Relaxed point defects in Bi2ZnO5 (Pbca)

Each is one defect in a periodic cell, named by the atoms that it adds and removes. Nearby atoms may have rearranged, and its site needn't be the most stable one. Unless it was free, the lattice is the bulk crystal's, which may come from another functional.

One Bi vacancy (Bi31O80Zn16, charge +1), loosely relaxed in r2SCAN:
127
Lattice="-11.0477 0 0 -5.5238 0 10.0738 0 16.0292 0" pbc="T T T"
O -0.833 2.384 -0.001
O -1.22 7.231 0.037
O -1.617 15.182 0.025
O -6.377 2.228 0.066
O -6.709 7.209 0.138
O -7.508 10.243 0.108
O -4.397 13.849 0.134
O -9.471 5.716 0.171
O -3.923 5.815 0.189
O -9.916 13.876 0.184
O -7.097 15.231 0.159
Bi -0.754 9.04 1.109
Bi -1.965 0.995 1.173
Bi -6.229 9.021 1.235
Bi -7.628 0.97 1.29
Bi -4.916 3.954 1.325
Bi -8.868 12.079 1.309
Bi -3.446 12.085 1.331
Zn -8.132 6.421 1.39
Zn -2.541 6.441 1.374
Zn -11.216 14.559 1.445
Zn -5.731 14.451 1.45
Bi -10.461 3.846 1.58
O -2.956 2.816 1.926
O -8.347 2.932 1.932
O -10.905 10.84 1.855
O -5.304 10.767 2.014
O -11.36 0.309 2.117
O -1.692 13.261 2.096
O -12.144 5.315 2.159
O -6.558 5.29 2.187
O -2.426 8.224 2.206
O -7.178 13.184 2.152
O -5.831 0.223 2.274
O -7.899 8.146 2.309
O -10.71 8.156 2.727
O -3.094 0.131 2.78
O -8.746 0.171 2.762
O -5.119 8.113 2.811
O -10.045 13.226 2.834
O -9.31 5.24 2.937
O -3.825 5.168 2.905
O -4.459 13.268 2.854
O -8.217 10.878 3.146
O -5.708 2.956 3.233
O -2.493 10.902 3.205
O -11.384 3.059 3.462
Bi -11.686 12.017 3.488
Bi -2.155 4.005 3.553
Bi -7.618 4.062 3.589
Zn -10.888 6.39 3.621
Zn -5.311 6.372 3.661
Bi -6.158 12.078 3.713
Zn -2.942 14.393 3.653
Zn -8.62 14.609 3.722
Bi -4.687 1.074 3.809
Bi -9.093 9.099 3.787
Bi -3.47 9.036 3.868
O -3.271 2.519 4.826
O -10.589 10.537 4.79
O -12.607 13.503 4.802
O -7.018 14 4.758
O -12.286 5.625 4.858
O -6.754 5.701 4.859
O -3.94 7.177 4.929
O -9.594 7.318 4.933
O -4.223 15.318 4.968
O -8.506 3.02 5.103
O -4.613 10.229 5.121
O -11.976 0.601 5.151
O -12.858 8.746 5.17
O -7.489 8.9 5.223
O -6.185 1.027 5.295
O -9.642 14.372 5.354
Bi -11.459 14.947 6.135
Bi -13.33 6.938 6.231
Bi -7.863 7.026 6.211
Bi -5.969 15.083 6.205
Zn -13.291 1.476 6.347
Bi -9.082 12.254 6.309
Zn -7.81 1.69 6.376
Bi -10.368 3.972 6.371
Bi -4.894 3.954 6.4
Zn -11.458 9.626 6.425
Zn -5.921 9.624 6.472
Bi -14.427 11.988 6.52
O -5.348 13.175 6.92
O -14.038 5.115 7.013
O -8.573 5.253 7.07
O -11.052 13.071 7.082
O -11.6 7.754 7.196
O -6.089 7.765 7.188
O -13.265 15.654 7.216
O -7.715 15.914 7.153
O -7.301 10.802 7.296
O -11.996 2.659 7.363
O -6.458 2.741 7.43
O -12.871 10.635 7.435
O -14.757 2.616 7.601
O -10.112 10.701 7.621
O -9.252 2.679 7.686
O -4.573 10.74 7.826
O -14.378 7.791 7.871
O -8.881 7.871 7.862
O -10.505 15.828 7.874
O -4.99 15.818 7.925
O -8.184 13.211 8.044
O -5.729 5.109 8.121
O -11.257 5.097 8.191
O -13.679 13.007 8.366
Zn -8.663 9.699 8.554
Bi -6.225 12.051 8.648
Zn -10.703 1.586 8.676
Zn -5.137 1.609 8.684
Bi -13.193 3.841 8.7
Bi -7.648 3.942 8.733
Zn -14.195 9.584 8.715
Bi -11.681 11.885 8.773
Bi -5.013 6.937 8.897
Bi -10.553 6.988 8.903
Bi -14.282 15.012 8.926
Bi -8.803 15.071 8.85
O -14.64 0.931 9.835
O -9.13 0.941 9.887
O -15.64 8.792 9.921
O -10.192 8.895 9.863
O -7.454 10.293 10.005

One Bi vacancy (Bi31O80Zn16, charge +3), loosely relaxed in r2SCAN:
127
Lattice="-11.0477 0 0 -5.5238 0 10.0738 0 16.0292 0" pbc="T T T"
O -0.789 2.365 0.048
O -1.217 7.243 0.034
O -6.374 2.226 0.055
O -6.708 7.212 0.132
O -7.517 10.255 0.103
O -4.388 13.849 0.144
O -1.594 15.213 0.054
O -9.466 5.719 0.167
O -3.918 5.816 0.183
O -9.964 13.835 0.151
O -7.108 15.226 0.158
Bi -0.742 9.045 1.105
Bi -1.955 1.008 1.195
Bi -6.226 9.018 1.222
Bi -7.631 0.979 1.27
Bi -4.908 3.967 1.325
Bi -8.879 12.075 1.325
Bi -3.432 12.086 1.33
Zn -8.128 6.428 1.39
Zn -2.536 6.448 1.37
Zn -11.22 14.54 1.453
Zn -5.732 14.456 1.451
Bi -10.455 3.878 1.568
O -2.953 2.812 1.933
O -8.354 2.913 1.944
O -10.898 10.849 1.862
O -5.33 10.807 1.982
O -1.7 13.264 2.109
O -12.134 5.329 2.16
O -6.55 5.292 2.187
O -2.427 8.244 2.188
O -7.197 13.203 2.163
O -11.399 0.244 2.254
O -5.89 0.208 2.317
O -7.904 8.168 2.295
O -8.79 0.107 2.717
O -3.135 0.107 2.736
O -5.119 8.136 2.807
O -10.715 8.181 2.752
O -10.056 13.228 2.83
O -9.295 5.249 2.932
O -3.816 5.174 2.901
O -4.465 13.266 2.85
O -5.698 2.956 3.23
O -8.204 10.905 3.174
O -2.495 10.908 3.203
O -11.381 3.059 3.441
Bi -11.688 12.014 3.501
Bi -2.145 4.015 3.552
Bi -7.612 4.066 3.591
Zn -10.877 6.399 3.625
Zn -5.309 6.384 3.655
Bi -6.15 12.066 3.683
Zn -2.94 14.394 3.654
Zn -8.624 14.571 3.717
Bi -4.69 1.086 3.809
Bi -9.078 9.098 3.798
Bi -3.461 9.038 3.865
O -3.264 2.496 4.823
O -10.571 10.578 4.815
O -12.609 13.495 4.818
O -7.044 13.944 4.765
O -12.279 5.631 4.857
O -6.743 5.701 4.861
O -3.941 7.195 4.922
O -9.58 7.314 4.936
O -4.226 15.321 4.953
O -8.491 3.022 5.105
O -4.653 10.266 5.072
O -11.989 0.593 5.165
O -12.866 8.769 5.182
O -7.477 8.898 5.221
O -6.204 1.008 5.284
O -9.648 14.341 5.35
Bi -13.329 6.939 6.226
Bi -7.851 7.019 6.214
Bi -11.467 14.935 6.161
Bi -5.965 15.081 6.198
Zn -13.307 1.479 6.364
Zn -7.806 1.688 6.383
Bi -4.892 3.947 6.403
Bi -10.356 3.971 6.352
Zn -11.46 9.627 6.429
Bi -9.096 12.257 6.35
Zn -5.922 9.622 6.452
Bi -14.42 11.981 6.503
O -5.332 13.174 6.904
O -14.041 5.111 6.998
O -8.564 5.246 7.078
O -11.048 13.081 7.124
O -7.716 15.897 7.147
O -11.598 7.757 7.191
O -6.086 7.775 7.188
O -13.273 15.649 7.213
O -11.988 2.65 7.349
O -7.315 10.829 7.256
O -12.874 10.633 7.443
O -6.445 2.719 7.456
O -14.741 2.596 7.594
O -10.114 10.715 7.644
O -9.246 2.679 7.676
O -4.587 10.723 7.794
O -14.375 7.785 7.868
O -8.876 7.872 7.859
O -10.494 15.829 7.872
O -4.99 15.809 7.921
O -5.732 5.107 8.119
O -8.163 13.215 8.073
O -11.253 5.097 8.176
O -13.676 13.003 8.361
Zn -8.661 9.691 8.555
Bi -6.209 12.051 8.632
Zn -10.693 1.598 8.667
Zn -5.134 1.603 8.681
Bi -13.177 3.861 8.684
Bi -7.652 3.949 8.725
Zn -14.201 9.575 8.707
Bi -11.708 11.876 8.796
Bi -5.012 6.936 8.891
Bi -10.549 6.986 8.893
Bi -14.297 15 8.928
Bi -8.788 15.088 8.868
O -14.674 0.902 9.859
O -9.115 0.951 9.884
O -15.629 8.791 9.923
O -10.193 8.903 9.854
O -7.429 10.31 9.972

One Bi vacancy (Bi31O80Zn16, charge -1), loosely relaxed in r2SCAN:
127
Lattice="-11.0477 0 0 -5.5238 0 10.0738 0 16.0292 0" pbc="T T T"
O -6.41 2.257 0.033
O -6.607 7.2 0.141
O -1.015 7.197 0.105
O -10.037 13.819 0.082
O -4.545 13.79 0.07
O -1.713 15.134 0.145
O -3.826 5.81 0.164
O -7.227 15.226 0.203
Bi -2.094 0.989 1.101
Bi -11.653 9.028 1.151
Bi -6.185 9.02 1.19
Bi -7.646 1.056 1.26
Zn -2.452 6.441 1.345
Bi -4.965 3.972 1.369
Zn -8.08 6.349 1.384
Bi -8.912 11.99 1.375
Bi -3.388 12.023 1.392
Zn -5.807 14.412 1.446
Zn -11.301 14.415 1.459
O -8.505 2.802 1.923
O -2.885 2.798 1.89
O -10.894 10.843 1.931
O -5.359 10.829 1.954
O -11.457 0.255 2.205
O -6.517 5.236 2.243
O -12.191 5.281 2.184
O -7.861 8.168 2.221
O -2.349 8.232 2.158
O -5.992 0.127 2.333
O -7.261 13.227 2.258
O -1.725 13.27 2.282
O -3.177 0.136 2.734
O -8.778 0.149 2.844
O -9.176 5.439 2.764
O -10.642 8.121 2.788
O -5.08 8.127 2.781
O -10.023 13.257 2.788
O -4.503 13.256 2.813
O -3.867 5.073 2.972
O -5.679 2.808 3.112
O -8.154 10.823 3.134
O -2.611 10.87 3.157
Zn -10.82 6.201 3.385
Bi -2.102 3.993 3.49
Bi -7.867 4.032 3.574
Zn -5.313 6.363 3.639
Zn -8.585 14.407 3.64
Zn -3.035 14.408 3.626
Bi -11.671 11.997 3.691
Bi -6.173 11.997 3.69
Bi -4.782 1.083 3.8
O -11.362 2.998 3.837
Bi -3.411 9.013 3.827
Bi -10.443 1.022 3.919
Bi -8.966 8.965 3.856
O -3.337 2.516 4.8
O -12.175 5.578 4.865
O -3.831 7.161 4.852
O -7.224 13.882 4.936
O -10.032 15.173 4.917
O -4.354 15.316 4.919
O -6.525 5.773 5.047
O -9.421 7.187 4.964
O -12.856 13.754 5.007
O -9.228 2.201 5.147
O -12.778 8.781 5.127
O -10.115 10.229 5.08
O -4.569 10.219 5.088
O -12.136 0.715 5.176
O -7.296 8.825 5.183
O -6.347 0.975 5.277
Bi -13.226 6.947 6.17
Bi -11.688 14.973 6.247
Bi -6.075 15.078 6.211
Bi -4.961 4.074 6.325
Bi -7.723 6.99 6.251
Zn -13.439 1.695 6.407
Bi -10.434 3.987 6.443
Zn -11.361 9.576 6.431
Zn -5.829 9.611 6.447
Bi -14.43 12.027 6.393
Bi -8.913 11.998 6.369
Zn -7.947 1.664 6.508
O -5.332 13.217 6.925
O -14.023 5.17 6.961
O -10.871 13.16 6.963
O -8.505 5.223 7.08
O -11.54 7.775 7.217
O -12.03 2.747 7.348
O -6.551 2.842 7.294
O -6.057 7.877 7.317
O -12.773 10.76 7.284
O -7.25 10.8 7.274
O -13.331 15.901 7.293
O -7.795 15.874 7.254
O -14.833 2.73 7.655
O -14.337 7.923 7.698
O -10.012 10.764 7.784
O -4.503 10.8 7.813
O -10.576 15.861 7.838
O -9.274 2.777 7.866
O -8.802 7.87 7.873
O -5.038 15.87 7.874
O -5.701 5.202 8.051
O -13.605 13.205 8.138
O -8.137 13.173 8.122
O -11.292 5.153 8.23
Zn -14.104 9.633 8.633
Zn -10.752 1.634 8.674
Zn -5.143 1.667 8.663
Zn -8.591 9.638 8.68
Bi -11.662 11.995 8.71
Bi -6.146 12.053 8.684
Bi -13.306 4.01 8.752
Bi -7.589 4.022 8.788
Bi -4.866 6.982 8.848
Bi -10.47 6.984 8.905
Bi -14.391 15.036 8.92
Bi -8.904 14.991 8.867
O -9.323 0.784 9.93
O -14.766 0.866 9.902
O -6.55 2.18 9.879
O -14.591 5.791 9.866
O -15.508 8.838 9.916
O -10.072 8.873 9.914
O -12.859 10.251 10.016
O -7.292 10.266 9.989

One Bi vacancy (Bi31O80Zn16, charge -3), loosely relaxed in r2SCAN:
127
Lattice="-11.0477 0 0 -5.5238 0 10.0738 0 16.0292 0" pbc="T T T"
O -3.71 5.814 0.057
O -1.003 7.182 0.127
O -10.091 13.774 0.057
O -4.57 13.775 0.059
O -6.532 7.178 0.168
O -7.276 15.172 0.185
O -1.747 15.157 0.162
Bi -7.676 1.032 1.213
Bi -2.106 1.028 1.188
Bi -11.645 9.007 1.152
Bi -6.154 9.011 1.18
Bi -4.906 3.974 1.365
Zn -8.056 6.342 1.396
Zn -2.468 6.383 1.443
Bi -8.917 11.991 1.378
Bi -3.398 11.993 1.375
Zn -11.346 14.392 1.423
Zn -5.822 14.399 1.426
O -8.464 2.799 1.882
O -2.915 2.816 1.922
O -5.382 10.849 1.929
O -10.897 10.851 1.917
O -11.538 0.119 2.249
O -6.54 5.203 2.211
O -7.844 8.188 2.205
O -2.332 8.233 2.175
O -6.031 0.107 2.29
O -12.15 5.359 2.334
O -7.265 13.233 2.269
O -1.744 13.234 2.262
O -8.801 0.129 2.793
O -3.239 0.132 2.777
O -3.845 5.208 2.76
O -9.142 5.459 2.804
O -10.603 8.167 2.805
O -5.076 8.165 2.816
O -10.028 13.239 2.784
O -4.504 13.237 2.782
O -5.667 2.794 3.092
O -8.139 10.845 3.133
O -2.623 10.86 3.142
O -11.264 2.81 3.203
Zn -10.755 6.258 3.451
Bi -7.841 4.013 3.556
Bi -2.023 4.007 3.617
Zn -5.259 6.335 3.579
Zn -8.597 14.412 3.633
Zn -3.053 14.401 3.614
Bi -11.684 11.992 3.678
Bi -6.166 11.999 3.681
Bi -4.889 1.01 3.847
Bi -10.444 1.069 3.847
Bi -8.919 8.989 3.868
Bi -3.379 8.996 3.861
O -3.727 7.122 4.834
O -10.036 15.2 4.879
O -4.5 15.163 4.88
O -6.468 5.796 5.008
O -9.36 7.233 4.974
O -12.849 13.78 4.984
O -7.327 13.796 4.986
O -3.753 2.167 5.149
O -11.883 5.791 5.065
O -4.54 10.227 5.106
O -10.076 10.259 5.09
O -12.113 0.799 5.201
O -6.556 0.825 5.189
O -9.264 2.197 5.165
O -12.757 8.849 5.169
O -7.238 8.858 5.173
Bi -13.138 6.98 6.217
Bi -7.658 6.994 6.23
Bi -11.676 15.025 6.208
Bi -6.152 15.031 6.214
Bi -4.889 4.023 6.331
Bi -10.415 4.025 6.431
Zn -11.332 9.639 6.445
Bi -14.446 12.04 6.391
Bi -8.919 12.04 6.392
Zn -13.483 1.644 6.487
Zn -7.966 1.656 6.491
Zn -5.813 9.637 6.46
O -5.377 13.192 6.948
O -13.971 5.185 6.972
O -8.477 5.228 7.034
O -10.898 13.191 6.951
O -12.058 2.783 7.319
O -6.529 2.82 7.261
O -11.549 7.915 7.344
O -6.028 7.897 7.315
O -12.781 10.807 7.27
O -7.262 10.807 7.281
O -13.34 15.858 7.302
O -7.823 15.871 7.287
O -14.336 7.929 7.698
O -14.838 2.795 7.807
O -8.762 7.898 7.835
O -10.023 10.8 7.813
O -4.503 10.808 7.818
O -10.58 15.869 7.838
O -5.055 15.87 7.83
O -9.274 2.803 7.88
O -5.706 5.228 8.036
O -11.25 5.214 8.169
O -13.661 13.183 8.155
O -8.143 13.194 8.15
Zn -14.088 9.635 8.623
Zn -10.736 1.646 8.655
Zn -5.182 1.652 8.674
Zn -8.575 9.655 8.661
Bi -11.682 12.031 8.708
Bi -6.158 12.045 8.708
Bi -13.256 4.036 8.782
Bi -7.572 4.023 8.769
Bi -10.405 7.008 8.897
Bi -4.865 6.982 8.86
Bi -14.437 15.016 8.912
Bi -8.918 15.024 8.913
O -14.847 0.804 9.922
O -6.606 2.15 9.858
O -14.574 5.815 9.879
O -15.504 8.857 9.91
O -10.013 8.887 9.936
O -9.343 0.798 9.972
O -12.021 2.184 10
O -12.826 10.243 9.989
O -7.284 10.254 9.995

One Bi vacancy (Bi31O80Zn16, charge -5), loosely relaxed in r2SCAN:
127
Lattice="-11.0477 0 0 -5.5238 0 10.0738 0 16.0292 0" pbc="T T T"
O -9.26 5.773 0.015
O -3.722 5.801 0.037
O -10.105 13.829 0.022
O -6.599 7.199 0.121
O -1.075 7.205 0.119
O -4.509 13.789 0.073
O -7.245 15.153 0.135
O -1.717 15.16 0.062
Bi -0.651 9.047 1.148
Bi -2.062 1.013 1.213
Bi -6.163 8.996 1.181
Bi -7.712 0.945 1.261
Bi -8.941 12.053 1.27
Bi -4.869 3.993 1.38
Zn -8.002 6.323 1.417
Zn -2.498 6.404 1.437
Bi -3.372 12.027 1.384
Zn -5.807 14.405 1.399
Zn -11.282 14.554 1.42
Bi -10.484 3.829 1.602
O -10.923 10.884 1.838
O -8.39 2.882 1.875
O -5.35 10.817 1.902
O -2.853 2.838 1.982
O -11.445 0.302 2.109
O -5.91 0.144 2.224
O -6.48 5.274 2.188
O -2.331 8.222 2.219
O -7.225 13.182 2.157
O -1.731 13.302 2.238
O -12.105 5.353 2.286
O -7.822 8.135 2.269
O -3.802 5.297 2.716
O -10.025 13.308 2.652
O -8.769 0.146 2.767
O -3.184 0.114 2.821
O -9.278 5.264 2.783
O -10.602 8.199 2.768
O -5.07 8.181 2.816
O -4.502 13.229 2.8
O -8.191 10.863 3.069
O -5.585 2.834 3.162
O -2.59 10.878 3.155
O -11.211 3.151 3.453
Zn -10.753 6.393 3.569
Zn -5.26 6.364 3.569
Bi -6.202 12.015 3.648
Zn -3.037 14.376 3.644
Bi -7.673 3.909 3.694
Bi -2.083 4.043 3.75
Bi -11.621 12.111 3.653
Zn -8.671 14.538 3.652
Bi -4.825 0.984 3.837
Bi -8.937 9.047 3.851
Bi -3.396 9.046 3.873
O -9.34 7.209 4.88
O -3.781 7.168 4.869
O -7.224 13.815 4.861
O -4.457 15.157 4.909
O -6.497 5.82 4.98
O -11.992 5.852 4.979
O -12.851 13.698 4.992
O -6.502 0.825 5.137
O -4.571 10.239 5.119
O -10.148 10.252 5.058
O -11.917 0.732 5.23
O -3.703 2.131 5.19
O -8.916 2.674 5.167
O -12.807 8.881 5.212
O -7.281 8.874 5.186
O -9.877 14.235 5.171
Bi -11.555 14.99 6.114
Bi -13.182 6.996 6.229
Bi -7.674 6.998 6.217
Bi -6.138 15.021 6.194
Bi -10.366 3.854 6.264
Bi -9.093 12.239 6.346
Zn -13.351 1.482 6.372
Zn -7.915 1.65 6.385
Bi -4.844 3.976 6.379
Bi -14.419 12.036 6.447
Zn -11.349 9.673 6.486
Zn -5.869 9.681 6.472
O -13.966 5.185 6.984
O -8.52 5.216 6.966
O -5.37 13.192 6.95
O -11.035 13.154 7.14
O -7.831 15.895 7.2
O -12.084 2.689 7.343
O -6.508 2.785 7.29
O -11.553 7.897 7.297
O -6.033 7.901 7.304
O -7.298 10.834 7.269
O -13.322 15.726 7.251
O -12.82 10.75 7.37
O -14.324 7.869 7.798
O -8.8 7.89 7.792
O -10.085 10.805 7.817
O -4.545 10.792 7.838
O -5.062 15.879 7.807
O -14.855 2.82 7.865
O -9.34 2.776 7.882
O -10.549 15.864 7.852
O -5.736 5.229 8.046
O -8.16 13.262 8.054
O -11.264 5.205 8.165
O -13.718 13.07 8.275
Zn -8.607 9.688 8.562
Zn -10.773 1.614 8.689
Zn -5.214 1.629 8.669
Bi -13.159 3.968 8.746
Bi -7.666 3.998 8.704
Zn -14.142 9.629 8.653
Bi -6.221 12.055 8.673
Bi -11.706 11.99 8.826
Bi -10.444 6.973 8.871
Bi -4.917 6.973 8.887
Bi -14.413 15.011 8.875
Bi -8.902 15.069 8.9
O -14.814 0.831 9.873
O -6.545 2.265 9.933
O -15.553 8.832 9.921
O -10.038 8.835 9.907
O -9.285 0.866 9.987
O -7.36 10.235 9.973
O -12.062 2.148 10.051
O -12.915 10.19 10.069

One Bi vacancy (Bi31O80Zn16, charge +2, atomic moments summing to 0.9 μB), loosely relaxed in r2SCAN:
127
Lattice="-11.0477 0 0 -5.5238 0 10.0738 0 16.0292 0" pbc="T T T"
O -1.219 7.234 0.034
O -6.373 2.234 0.064
O -0.767 2.322 0.081
O -6.702 7.212 0.139
O -7.506 10.246 0.107
O -1.58 15.244 0.068
O -9.464 5.732 0.17
O -3.918 5.812 0.175
O -9.924 13.874 0.184
O -4.369 13.883 0.157
O -7.084 15.25 0.151
Bi -0.751 9.041 1.109
Bi -1.98 1.012 1.176
Bi -6.224 9.026 1.237
Bi -7.638 0.983 1.269
Bi -4.923 3.967 1.316
Bi -8.868 12.066 1.311
Bi -3.452 12.075 1.329
Zn -8.127 6.439 1.388
Zn -2.547 6.45 1.37
Zn -11.235 14.484 1.453
Zn -5.736 14.454 1.455
Bi -10.448 3.9 1.555
O -2.958 2.807 1.924
O -8.361 2.92 1.947
O -10.905 10.837 1.86
O -5.313 10.776 2.022
O -1.698 13.244 2.096
O -12.139 5.328 2.155
O -6.557 5.287 2.183
O -2.423 8.229 2.204
O -7.192 13.193 2.151
O -5.896 0.205 2.342
O -7.892 8.153 2.311
O -11.417 0.172 2.362
O -8.882 0.109 2.633
O -3.098 0.096 2.726
O -10.706 8.159 2.733
O -5.112 8.112 2.805
O -10.054 13.213 2.837
O -9.303 5.248 2.938
O -3.818 5.166 2.896
O -4.466 13.266 2.851
O -8.216 10.881 3.146
O -5.701 2.957 3.224
O -2.497 10.901 3.2
O -11.387 3.049 3.412
Bi -2.145 4.015 3.547
Bi -11.688 12 3.497
Bi -7.616 4.064 3.591
Zn -10.882 6.401 3.631
Zn -5.308 6.374 3.661
Bi -6.169 12.088 3.716
Zn -2.953 14.366 3.658
Zn -8.652 14.606 3.705
Bi -4.683 1.092 3.811
Bi -9.088 9.102 3.787
Bi -3.47 9.036 3.866
O -7.017 14.051 4.717
O -3.264 2.509 4.81
O -10.583 10.547 4.797
O -12.603 13.489 4.802
O -12.278 5.619 4.857
O -6.752 5.702 4.857
O -3.937 7.177 4.924
O -9.587 7.317 4.938
O -4.201 15.345 4.948
O -12.018 0.575 5.123
O -8.492 3.019 5.109
O -4.613 10.237 5.11
O -12.857 8.749 5.168
O -7.487 8.907 5.222
O -6.166 1.047 5.317
O -9.637 14.384 5.358
Bi -11.458 14.946 6.137
Bi -13.33 6.938 6.226
Bi -7.855 7.032 6.21
Bi -5.966 15.087 6.192
Zn -13.297 1.472 6.348
Bi -9.08 12.256 6.324
Zn -7.801 1.697 6.396
Bi -4.901 3.945 6.411
Bi -10.365 3.979 6.365
Zn -11.456 9.627 6.425
Zn -5.922 9.63 6.461
Bi -14.426 11.982 6.509
O -5.358 13.17 6.887
O -14.041 5.108 6.994
O -8.55 5.245 7.078
O -11.046 13.078 7.092
O -11.597 7.754 7.19
O -6.081 7.768 7.181
O -13.256 15.657 7.223
O -7.7 15.919 7.173
O -11.992 2.661 7.344
O -7.305 10.807 7.294
O -12.869 10.635 7.435
O -6.452 2.73 7.48
O -14.751 2.607 7.596
O -10.111 10.704 7.623
O -9.249 2.695 7.688
O -4.574 10.732 7.813
O -14.369 7.785 7.873
O -8.875 7.869 7.863
O -10.494 15.84 7.861
O -4.979 15.802 7.911
O -5.725 5.11 8.128
O -8.176 13.224 8.07
O -11.253 5.102 8.179
O -13.683 13.001 8.367
Zn -8.66 9.699 8.554
Bi -6.212 12.041 8.64
Zn -10.704 1.593 8.667
Zn -5.135 1.588 8.673
Bi -13.187 3.857 8.678
Bi -7.662 3.975 8.725
Zn -14.191 9.583 8.711
Bi -11.686 11.88 8.775
Bi -5.013 6.948 8.893
Bi -10.554 6.997 8.9
Bi -14.28 14.999 8.924
Bi -8.794 15.089 8.86
O -14.664 0.913 9.84
O -9.135 0.947 9.88
O -15.636 8.796 9.92
O -10.188 8.902 9.863
O -7.445 10.299 10

One Bi vacancy (Bi31O80Zn16, charge -2, atomic moments summing to 0.9 μB), loosely relaxed in r2SCAN:
127
Lattice="-11.0477 0 0 -5.5238 0 10.0738 0 16.0292 0" pbc="T T T"
O -6.454 2.232 0.006
O -3.777 5.806 0.103
O -6.576 7.188 0.144
O -1.014 7.199 0.102
O -10.065 13.812 0.085
O -4.565 13.779 0.071
O -1.737 15.146 0.167
O -7.246 15.205 0.195
Bi -2.123 1.004 1.145
Bi -11.648 9.021 1.145
Bi -7.667 1.041 1.242
Bi -6.17 9.011 1.178
Bi -4.944 3.954 1.357
Zn -8.068 6.348 1.37
Zn -2.464 6.421 1.374
Bi -8.917 11.999 1.37
Bi -3.391 12.012 1.384
Zn -5.816 14.405 1.442
Zn -11.32 14.425 1.46
O -2.9 2.805 1.926
O -5.368 10.838 1.928
O -10.902 10.858 1.907
O -8.535 2.764 1.952
O -11.492 0.227 2.227
O -6.547 5.199 2.197
O -12.165 5.333 2.227
O -7.846 8.17 2.214
O -2.335 8.232 2.163
O -6.023 0.109 2.324
O -7.265 13.229 2.265
O -1.733 13.261 2.279
O -8.797 0.12 2.817
O -3.22 0.12 2.752
O -3.873 5.158 2.845
O -9.167 5.454 2.766
O -10.618 8.16 2.789
O -5.073 8.151 2.792
O -10.025 13.246 2.79
O -4.505 13.239 2.801
O -5.694 2.792 3.086
O -8.144 10.83 3.119
O -2.613 10.864 3.142
Zn -10.784 6.251 3.4
Bi -2.057 4.042 3.548
O -11.246 2.97 3.642
Bi -7.865 4.042 3.566
Zn -5.283 6.359 3.598
Zn -8.588 14.4 3.644
Zn -3.045 14.396 3.628
Bi -11.677 11.993 3.681
Bi -6.168 11.988 3.678
Bi -4.842 1.038 3.834
Bi -3.39 9.006 3.84
Bi -10.425 1.051 3.901
Bi -8.936 8.979 3.858
O -3.763 7.141 4.835
O -12.007 5.726 4.943
O -10.026 15.179 4.904
O -4.427 15.227 4.906
O -3.575 2.3 4.977
O -6.493 5.795 5.004
O -9.386 7.216 4.966
O -12.846 13.76 5
O -7.274 13.826 4.97
O -12.764 8.832 5.148
O -4.549 10.228 5.09
O -10.083 10.252 5.081
O -12.118 0.753 5.185
O -6.45 0.892 5.248
O -9.224 2.166 5.204
O -7.262 8.842 5.175
Bi -13.17 6.972 6.189
Bi -7.688 6.988 6.234
Bi -11.678 14.998 6.229
Bi -6.108 15.045 6.217
Bi -4.926 4.04 6.323
Zn -13.477 1.648 6.446
Bi -10.413 3.966 6.411
Zn -11.34 9.629 6.433
Zn -5.817 9.631 6.444
Bi -14.437 12.041 6.398
Bi -8.91 12.022 6.39
Zn -7.942 1.635 6.536
O -13.984 5.165 6.935
O -8.481 5.21 7.034
O -10.879 13.179 6.968
O -5.352 13.203 6.953
O -12.045 2.745 7.329
O -6.539 2.827 7.291
O -11.542 7.869 7.277
O -6.041 7.893 7.305
O -12.776 10.792 7.278
O -7.253 10.803 7.278
O -7.802 15.85 7.289
O -13.336 15.871 7.297
O -14.84 2.769 7.735
O -14.334 7.924 7.693
O -10.016 10.78 7.799
O -4.503 10.8 7.812
O -10.576 15.865 7.839
O -9.28 2.792 7.896
O -8.775 7.869 7.857
O -5.042 15.877 7.855
O -5.706 5.222 8.027
O -11.281 5.196 8.157
O -13.637 13.19 8.164
O -8.144 13.17 8.158
Zn -14.093 9.634 8.622
Zn -10.756 1.635 8.675
Zn -5.169 1.665 8.68
Bi -13.272 4.034 8.747
Zn -8.586 9.639 8.668
Bi -11.669 12.014 8.716
Bi -6.152 12.04 8.704
Bi -7.591 4.032 8.777
Bi -4.871 6.986 8.844
Bi -10.445 6.99 8.891
Bi -14.412 15.03 8.922
Bi -8.919 14.999 8.899
O -14.804 0.843 9.909
O -6.595 2.165 9.874
O -14.587 5.804 9.856
O -15.503 8.845 9.908
O -10.043 8.87 9.92
O -9.35 0.784 9.957
O -12.843 10.244 9.998
O -7.293 10.257 9.987
